Relaxed crystal structures

HgIn2S4 (R-3m), relaxed in HSE06+D3:
{"group": "R-3m", "cell": {"a": 3.945, "c": 37.417}, "sites": [["Hg", "3a", 0, 0, 0], ["In", "6c", 0, 0, 0.2329], ["S", "6c", 0, 0, 0.1287], ["S", "6c", 0, 0, 0.2961]]}

MgGe4Te2 (R-3m), relaxed in HSE06+D3:
{"group": "R-3m", "cell": {"a": 4.115, "c": 36.184}, "sites": [["Mg", "3a", 0, 0, 0], ["Ge", "6c", 0, 0, 0.221], ["Ge", "6c", 0, 0, 0.4662], ["Te", "6c", 0, 0, 0.2915]]}

CdAl2Te4 (R-3m), relaxed in HSE06+D3:
{"group": "R-3m", "cell": {"a": 4.194, "c": 41.368}, "sites": [["Cd", "3a", 0, 0, 0], ["Al", "6c", 0, 0, 0.2344], ["Te", "6c", 0, 0, 0.1268], ["Te", "6c", 0, 0, 0.2947]]}

MgGa2Te2Se2 (R-3m), relaxed in r2SCAN+rVV10:
{"group": "R-3m", "cell": {"a": 4.086, "c": 40.028}, "sites": [["Mg", "3a", 0, 0, 0], ["Ga", "6c", 0, 0, 0.2418], ["Te", "6c", 0, 0, 0.1223], ["Se", "6c", 0, 0, 0.2997]]}

MgGe4Se2 (R-3m), relaxed in r2SCAN+rVV10:
{"group": "R-3m", "cell": {"a": 4.042, "c": 34.333}, "sites": [["Mg", "3a", 0, 0, 0], ["Ge", "6c", 0, 0, 0.2251], ["Ge", "6c", 0, 0, 0.4643], ["Se", "6c", 0, 0, 0.2939]]}

MgGe4Se2 (R-3m), relaxed in HSE06+D3:
{"group": "R-3m", "cell": {"a": 4.007, "c": 34.047}, "sites": [["Mg", "3a", 0, 0, 0], ["Ge", "6c", 0, 0, 0.2253], ["Ge", "6c", 0, 0, 0.4642], ["Se", "6c", 0, 0, 0.2942]]}

MgGe4S2 (R-3m), relaxed in HSE06+D3:
{"group": "R-3m", "cell": {"a": 3.949, "c": 32.82}, "sites": [["Mg", "3a", 0, 0, 0], ["Ge", "6c", 0, 0, 0.228], ["Ge", "6c", 0, 0, 0.463], ["S", "6c", 0, 0, 0.2956]]}

MgGe2Si2Se2 (R-3m), relaxed in HSE06+D3:
{"group": "R-3m", "cell": {"a": 3.931, "c": 33.638}, "sites": [["Mg", "3a", 0, 0, 0], ["Si", "6c", 0, 0, 0.2254], ["Ge", "6c", 0, 0, 0.4638], ["Se", "6c", 0, 0, 0.2928]]}

MgGe2As2Se2 (R-3m), relaxed in r2SCAN+rVV10:
{"group": "R-3m", "cell": {"a": 3.878, "c": 38.477}, "sites": [["Mg", "3a", 0, 0, 0], ["Ge", "6c", 0, 0, 0.2357], ["As", "6c", 0, 0, 0.1255], ["Se", "6c", 0, 0, 0.2968]]}

MgGe2Sb2Se2 (R-3m), relaxed in r2SCAN+rVV10:
{"group": "R-3m", "cell": {"a": 4.089, "c": 39.718}, "sites": [["Mg", "3a", 0, 0, 0], ["Ge", "6c", 0, 0, 0.2403], ["Sb", "6c", 0, 0, 0.1236], ["Se", "6c", 0, 0, 0.2998]]}

MgSn2As2S2 (R-3m), relaxed in HSE06+D3:
{"group": "R-3m", "cell": {"a": 3.96, "c": 37.437}, "sites": [["Mg", "3a", 0, 0, 0], ["Sn", "6c", 0, 0, 0.2366], ["As", "6c", 0, 0, 0.1291], ["S", "6c", 0, 0, 0.3004]]}

MgGe4S2 (P-3m1), relaxed in HSE06+D3:
{"group": "P-3m1", "cell": {"a": 3.944, "c": 10.963}, "sites": [["Mg", "1a", 0, 0, 0], ["S", "2d", "1/3", "2/3", 0.1134], ["Ge", "2d", "1/3", "2/3", 0.316], ["Ge", "2c", 0, 0, 0.3894]]}

MgGe4S2 (P2/m), relaxed in HSE06+D3:
{"group": "P2/m", "cell": {"a": 6.949, "b": 3.959, "c": 11.386, "beta": 86.24}, "sites": [["Mg", "2m", 0.2329, 0, 0.0608], ["S", "2m", 0.8976, 0, 0.1304], ["S", "2n", 0.4024, 0.5, 0.1275], ["Ge", "2m", 0.8441, 0, 0.3228], ["Ge", "2n", 0.3441, 0.5, 0.3234], ["Ge", "2m", 0.5053, 0, 0.3929], ["Ge", "2n", 0.0037, 0.5, 0.3933]]}
